Relaxed crystal structures

Cu2GaAlO4 (P2/m), relaxed in r2SCAN:
{"group": "P2/m", "cell": {"a": 5.043, "b": 2.904, "c": 5.923, "beta": 106.46}, "sites": [["Ga", "1a", 0, 0, 0], ["Al", "1e", 0.5, 0.5, 0], ["Cu", "1f", 0, 0.5, 0.5], ["Cu", "1g", 0.5, 0, 0.5], ["O", "2m", 0.4005, 0, 0.173], ["O", "2n", 0.8811, 0.5, 0.174]]}

CaGaGeN3 (Cc), relaxed in r2SCAN:
{"group": "Cc", "cell": {"a": 10.162, "b": 5.863, "c": 5.207, "beta": 89.95}, "sites": [["Ca", "4a", 0, 0.3178, 0.49], ["Ga", "4a", 0.1721, 0.1596, 0.0241], ["Ge", "4a", 0.8285, 0.1612, 0.0189], ["N", "4a", 0.2038, 0.1419, 0.3898], ["N", "4a", 0.7984, 0.1269, 0.3734], ["N", "4a", 0.9957, 0.274, 0.9656]]}

Zn2GaTaN4 (I-42m), relaxed in r2SCAN:
{"group": "I-42m", "cell": {"a": 4.605, "c": 9.191}, "sites": [["Ga", "2a", 0, 0, 0], ["Ta", "2b", 0, 0, 0.5], ["Zn", "4d", 0, 0.5, 0.25], ["N", "8i", 0.2508, 0.2508, 0.1177]]}

Cu2GaAlS4 (I-42m), relaxed in PBEsol:
{"group": "I-42m", "cell": {"a": 5.236, "c": 10.586}, "sites": [["Ga", "2a", 0, 0, 0], ["Al", "2b", 0, 0, 0.5], ["Cu", "4d", 0, 0.5, 0.25], ["S", "8i", 0.252, 0.252, 0.1274]]}

ZnGaTiN3 (Cc), relaxed in r2SCAN:
{"group": "Cc", "cell": {"a": 9.672, "b": 5.619, "c": 5.211, "beta": 89.93}, "sites": [["Zn", "4a", 0, 0.3352, 0.5], ["Ga", "4a", 0.1634, 0.1652, -0.0006], ["Ti", "4a", 0.832, 0.1687, -0.0063], ["N", "4a", 0.1732, 0.1593, 0.3731], ["N", "4a", 0.8247, 0.1578, 0.3676], ["N", "4a", 0.9965, 0.3196, 0.8907]]}

LiGa2VN4 (Pmn21), relaxed in PBEsol:
{"group": "Pmn2_1", "cell": {"a": 6.407, "b": 5.462, "c": 5.108}, "sites": [["Li", "2a", 0, 0.1589, 0.99], ["V", "2a", 0, 0.8251, 0.4981], ["Ga", "4b", 0.2469, 0.3298, 0.4981], ["N", "2a", 0, 0.1462, 0.4012], ["N", "2a", 0, 0.8026, 0.8491], ["N", "4b", 0.2267, 0.6669, 0.3778]]}

ZnGaAlTiN4 (Pc), relaxed in r2SCAN:
{"group": "Pn", "cell": {"a": 6.367, "b": 5.582, "c": 5.148, "beta": 89.94}, "sites": [["Zn", "2a", 0, 0.1633, 0], ["Ti", "2a", -0.0005, 0.8321, 0.4991], ["Ga", "2a", 0.2484, 0.3382, 0.5006], ["Al", "2a", 0.7507, 0.3359, 0.5003], ["N", "2a", 0.9944, 0.1662, 0.3985], ["N", "2a", 0.0052, 0.8133, 0.8725], ["N", "2a", 0.2395, 0.6646, 0.3679], ["N", "2a", 0.7601, 0.6552, 0.3806]]}

ZnGaHfN3 (Cc), relaxed in PBEsol:
{"group": "Cc", "cell": {"a": 9.947, "b": 5.763, "c": 5.281, "beta": 89.89}, "sites": [["Zn", "4a", 0, 0.335, 0.5], ["Ga", "4a", 0.1554, 0.1659, -0.0023], ["Hf", "4a", 0.8276, 0.1775, 0.9942], ["N", "4a", 0.1614, 0.149, 0.3666], ["N", "4a", 0.8213, 0.167, 0.386], ["N", "4a", 0.0001, 0.3319, 0.8837]]}

Zn2GaTi2N5 (Cc), relaxed in r2SCAN:
{"group": "Cc", "cell": {"a": 16.21, "b": 5.625, "c": 5.203, "beta": 89.89}, "sites": [["Ga", "4a", 0, 0.3332, 0.5], ["Ti", "4a", 0.1017, 0.1706, 0.9932], ["Zn", "4a", 0.2024, 0.3295, 0.4965], ["Ti", "4a", 0.3031, 0.1679, 0.9979], ["Zn", "4a", 0.403, 0.3344, 0.5028], ["N", "4a", 0.0078, 0.3421, 0.8744], ["N", "4a", 0.0968, 0.1554, 0.3675], ["N", "4a", 0.2012, 0.3242, 0.8907], ["N", "4a", 0.3027, 0.1512, 0.3682], ["N", "4a", 0.4013, 0.3226, 0.8927]]}
